Relaxed structures: I41/amd ScVO4(100) on P-31m InSiTe3(0001)

2 cells of ScVO4(100) on 2 of InSiTe3(0001), with [010] along [11-20]; the film is strained by +4.5% and +0.2% in the plane and −1.1% along its normal. The learned potential PET-MAD placed the film on the substrate, for up to three pairs of terminations. DFT then relaxed up to 6 Å on each side of the interface, with the rest of the substrate held and the rest of the film rigid, and the same atoms of each slab alone.

The interface (16 In, 96 O, 24 Sc, 16 Si, 48 Te and 24 V atoms), relaxed in r2SCAN+rVV10:
224
Lattice="7.0799 0 0 0 12.2628 0 0 0 60.48" pbc="T T F"
Te 1.199 2.07 6.694
Te 4.736 4.049 6.692
Te 1.137 6.126 6.694
Te 4.739 8.202 6.694
Te 1.196 10.18 6.692
Te 4.677 12.258 6.694
Si 3.537 6.126 7.433
Si 7.077 12.258 7.433
In 3.541 2.046 8.583
In 0.002 4.087 8.583
In 0.001 8.178 8.583
In 3.542 10.218 8.583
Si 0 0 9.732
Si 3.54 6.132 9.732
Te 2.398 0 10.472
Te 5.881 2.077 10.472
Te 2.341 4.055 10.472
Te 5.938 6.131 10.472
Te 2.341 8.208 10.472
Te 5.881 10.186 10.472
Te 4.682 0 13.883
Te 1.199 2.077 13.883
Te 4.739 4.055 13.883
Te 1.142 6.131 13.883
Te 4.739 8.208 13.883
Te 1.199 10.186 13.883
Si 0 0 14.625
Si 3.54 6.131 14.625
In 3.54 2.044 15.781
In 0 4.088 15.781
In 0 8.175 15.781
In 3.54 10.219 15.781
Si 0 0 16.936
Si 3.54 6.131 16.936
Te 2.398 0 17.678
Te 5.881 2.077 17.678
Te 2.341 4.055 17.678
Te 5.938 6.131 17.678
Te 2.341 8.208 17.678
Te 5.881 10.186 17.678
Te 4.682 0 21.089
Te 1.199 2.077 21.089
Te 4.739 4.055 21.089
Te 1.142 6.131 21.089
Te 4.739 8.208 21.089
Te 1.199 10.186 21.089
Si 0 0 21.831
Si 3.54 6.131 21.831
In 3.54 2.044 22.987
In 0 4.088 22.987
In 0 8.175 22.987
In 3.54 10.219 22.987
Si 0 0 24.143
Si 3.54 6.131 24.143
Te 2.398 0 24.885
Te 5.881 2.077 24.885
Te 2.341 4.055 24.885
Te 5.938 6.131 24.885
Te 2.341 8.208 24.885
Te 5.881 10.186 24.885
Te 4.689 0.029 28.238
Te 1.225 2.08 28.241
Te 4.711 4.072 28.215
Te 1.138 6.162 28.223
Te 4.753 8.22 28.241
Te 1.174 10.203 28.224
Si 0.007 0.018 28.991
Si 3.536 6.15 28.975
In 3.562 2.068 30.147
In 7.073 4.116 30.078
In 0.006 8.198 30.144
In 3.529 10.245 30.095
Si 0.032 0.032 31.301
Si 3.545 6.163 31.284
Te 5.936 2.146 31.978
Te 2.35 4.102 32.048
Te 5.958 6.13 31.981
Te 2.358 8.263 31.979
Te 2.453 12.257 31.996
Te 5.899 10.24 32.069
O 4.644 0.695 34.639
O 1.085 1.363 34.639
O 3.691 6.822 34.637
O 0.162 7.494 34.645
O 3.26 3.078 35.697
O 1.528 5.109 35.703
O 5.069 9.208 35.696
O 6.803 11.242 35.699
V 1.068 0.146 35.789
V 4.608 1.912 35.787
O 6.05 2.758 35.77
O 5.816 5.438 35.764
V 0.183 6.277 35.792
V 3.721 8.043 35.785
O 2.28 8.89 35.761
O 2.513 11.568 35.756
Sc 4.591 11.299 35.949
Sc 1.05 3.022 35.956
Sc 3.737 5.166 35.955
Sc 0.2 9.152 35.953
O 4.517 0.83 37.159
O 0.986 1.228 37.163
O 3.804 6.964 37.16
O 0.271 7.361 37.164
O 0.716 3.678 37.927
O 4.071 4.512 37.925
O 0.53 9.811 37.924
O 4.261 10.643 37.922
Sc 4.206 0.236 39.184
Sc 0.657 1.824 39.185
O 2.898 2.198 39.2
O 5.564 2.334 39.187
V 4.187 3.322 39.181
V 0.601 4.869 39.182
O 6.302 5.856 39.187
O 1.89 5.994 39.2
Sc 4.13 6.367 39.184
Sc 0.585 7.956 39.186
O 5.423 8.318 39.192
O 2.755 8.483 39.194
V 4.144 9.455 39.18
V 0.645 10.999 39.181
O 2.034 11.971 39.195
O 6.446 12.137 39.191
O 0.601 3.771 40.49
O 4.187 4.422 40.488
O 0.601 9.902 40.49
O 4.187 10.553 40.488
O 4.15 0.697 41.239
O 0.639 1.361 41.24
O 4.15 6.828 41.239
O 0.639 7.492 41.24
V 0.615 0.233 42.539
V 4.174 1.824 42.537
O 2.843 2.876 42.536
O 5.515 2.884 42.54
Sc 0.616 3.278 42.539
Sc 4.167 4.906 42.539
O 1.947 5.315 42.537
O 6.353 5.306 42.543
V 0.615 6.364 42.539
V 4.174 7.956 42.537
O 2.843 9.008 42.536
O 5.515 9.015 42.54
Sc 0.616 9.409 42.539
Sc 4.167 11.038 42.539
O 1.947 11.446 42.537
O 6.353 11.437 42.543
O 4.141 0.705 43.841
O 0.647 1.356 43.839
O 4.141 6.836 43.841
O 0.647 7.487 43.839
O 0.61 3.763 44.59
O 4.179 4.426 44.592
O 0.61 9.894 44.59
O 4.179 10.558 44.592
Sc 4.156 0.212 45.89
Sc 0.627 1.841 45.891
O 2.813 2.24 45.894
O 5.487 2.249 45.888
V 4.155 3.299 45.89
V 0.634 4.89 45.889
O 1.975 5.95 45.892
O 6.383 5.942 45.887
Sc 4.156 6.344 45.89
Sc 0.627 7.972 45.891
O 2.813 8.371 45.894
O 5.487 8.38 45.888
V 4.155 9.43 45.89
V 0.634 11.022 45.889
O 1.975 12.081 45.892
O 6.383 12.073 45.887
O 0.601 3.771 47.192
O 4.187 4.422 47.19
O 0.601 9.902 47.192
O 4.187 10.553 47.19
O 4.15 0.697 47.941
O 0.639 1.361 47.943
O 4.15 6.828 47.941
O 0.639 7.492 47.943
V 0.626 0.229 49.229
V 4.162 1.827 49.228
O 2.831 2.883 49.23
O 5.502 2.873 49.23
Sc 0.626 3.29 49.249
Sc 4.163 4.895 49.249
O 1.956 5.304 49.231
O 6.365 5.317 49.231
V 0.626 6.361 49.229
V 4.162 7.959 49.228
O 2.831 9.014 49.23
O 5.502 9.005 49.23
Sc 0.626 9.422 49.249
Sc 4.163 11.026 49.249
O 1.956 11.436 49.231
O 6.365 11.448 49.231
O 4.158 0.679 50.514
O 0.628 1.377 50.515
O 4.158 6.811 50.514
O 0.628 7.508 50.515
O 0.626 3.776 51.286
O 4.168 4.41 51.287
O 0.626 9.908 51.286
O 4.168 10.541 51.287
Sc 4.166 0.124 52.491
Sc 0.622 1.919 52.493
Sc 4.166 6.255 52.491
Sc 0.622 8.05 52.493
O 2.833 2.219 52.702
O 5.492 2.211 52.701
V 4.165 3.311 52.659
V 0.626 4.871 52.659
O 1.955 5.971 52.704
O 6.379 5.971 52.699
O 5.492 8.342 52.701
O 2.833 8.35 52.702
V 4.165 9.442 52.659
V 0.626 11.002 52.659
O 1.955 12.102 52.704
O 6.379 12.102 52.699
O 0.62 3.638 53.793
O 4.167 4.544 53.792
O 0.62 9.77 53.793
O 4.167 10.675 53.792

The strained slab of I41/amd ScVO4(100) alone (96 O, 24 Sc and 24 V atoms), relaxed in r2SCAN+rVV10:
144
Lattice="7.0799 0 0 0 12.2628 0 0 0 33.6" pbc="T T F"
O 4.661 0.711 7.219
O 1.119 1.358 7.221
O 3.666 6.842 7.221
O 0.126 7.489 7.22
O 6.074 2.763 8.347
O 3.278 3.1 8.262
O 1.508 5.099 8.263
O 5.792 5.438 8.347
O 2.253 8.896 8.344
O 5.049 9.23 8.264
O 6.819 11.232 8.263
O 2.534 11.567 8.341
V 1.085 0.14 8.358
V 4.624 1.928 8.358
V 0.163 6.272 8.359
V 3.702 8.059 8.36
Sc 1.065 3.008 8.546
Sc 3.721 5.191 8.546
Sc 0.182 9.14 8.545
Sc 4.604 11.322 8.544
O 4.525 0.85 9.74
O 0.992 1.217 9.742
O 3.795 6.982 9.743
O 0.262 7.35 9.741
O 0.725 3.676 10.517
O 4.063 4.522 10.516
O 0.519 9.808 10.516
O 4.267 10.655 10.515
Sc 4.209 0.247 11.765
Sc 0.664 1.821 11.766
O 2.9 2.199 11.788
O 5.566 2.342 11.774
V 4.187 3.329 11.769
V 0.601 4.87 11.769
O 6.301 5.857 11.773
O 1.886 6.001 11.788
Sc 4.125 6.377 11.766
Sc 0.579 7.952 11.766
O 5.42 8.32 11.78
O 2.753 8.492 11.783
V 4.143 9.463 11.768
V 0.643 11 11.769
O 2.032 11.973 11.782
O 6.446 12.142 11.78
O 0.6 3.776 13.079
O 4.187 4.427 13.077
O 0.6 9.907 13.079
O 4.187 10.558 13.077
O 4.15 0.702 13.828
O 0.638 1.365 13.83
O 4.15 6.833 13.828
O 0.638 7.497 13.83
V 0.615 0.238 15.129
V 4.173 1.829 15.127
O 2.842 2.881 15.125
O 5.514 2.889 15.13
Sc 0.616 3.283 15.128
Sc 4.167 4.911 15.129
O 1.946 5.319 15.127
O 6.352 5.311 15.132
V 0.615 6.369 15.129
V 4.173 7.961 15.127
O 2.842 9.012 15.125
O 5.514 9.02 15.13
Sc 0.616 9.414 15.128
Sc 4.167 11.042 15.129
O 6.352 11.442 15.132
O 1.946 11.451 15.127
O 4.14 0.71 16.431
O 0.647 1.361 16.429
O 4.14 6.841 16.431
O 0.647 7.492 16.429
O 0.61 3.767 17.18
O 4.178 4.431 17.181
O 0.61 9.899 17.18
O 4.178 10.563 17.181
Sc 4.156 0.217 18.48
Sc 0.627 1.845 18.48
O 2.812 2.245 18.484
O 5.486 2.254 18.478
V 4.154 3.303 18.48
V 0.633 4.895 18.478
O 6.382 5.947 18.477
O 1.974 5.955 18.482
Sc 4.156 6.348 18.48
Sc 0.627 7.977 18.48
O 2.812 8.376 18.484
O 5.486 8.385 18.478
V 4.154 9.435 18.48
V 0.633 11.026 18.478
O 1.974 12.086 18.482
O 6.382 12.078 18.477
O 0.6 3.776 19.782
O 4.187 4.427 19.78
O 0.6 9.907 19.782
O 4.187 10.558 19.78
O 4.15 0.702 20.531
O 0.638 1.365 20.532
O 4.15 6.833 20.531
O 0.638 7.497 20.532
V 0.625 0.234 21.819
V 4.162 1.832 21.818
O 2.831 2.887 21.82
O 5.501 2.878 21.819
Sc 0.626 3.295 21.838
Sc 4.162 4.899 21.838
O 1.956 5.309 21.821
O 6.364 5.322 21.821
V 0.625 6.365 21.819
V 4.162 7.964 21.818
O 2.831 9.019 21.82
O 5.501 9.01 21.819
Sc 0.626 9.427 21.838
Sc 4.162 11.031 21.838
O 1.956 11.441 21.821
O 6.364 11.453 21.821
O 4.158 0.684 23.104
O 0.627 1.382 23.104
O 4.158 6.816 23.104
O 0.627 7.513 23.104
O 0.625 3.781 23.875
O 4.167 4.414 23.876
O 0.625 9.913 23.875
O 4.167 10.546 23.876
Sc 4.165 0.129 25.081
Sc 0.621 1.923 25.083
Sc 4.165 6.26 25.081
Sc 0.621 8.055 25.083
V 4.164 3.315 25.248
V 0.625 4.876 25.249
V 4.164 9.447 25.248
V 0.625 11.007 25.249
O 2.832 2.224 25.291
O 5.491 2.216 25.29
O 1.954 5.976 25.293
O 6.378 5.976 25.289
O 5.491 8.347 25.29
O 2.832 8.355 25.291
O 1.954 12.107 25.293
O 6.378 12.107 25.289
O 0.619 3.643 26.382
O 4.166 4.549 26.381
O 0.619 9.774 26.382
O 4.166 10.68 26.381
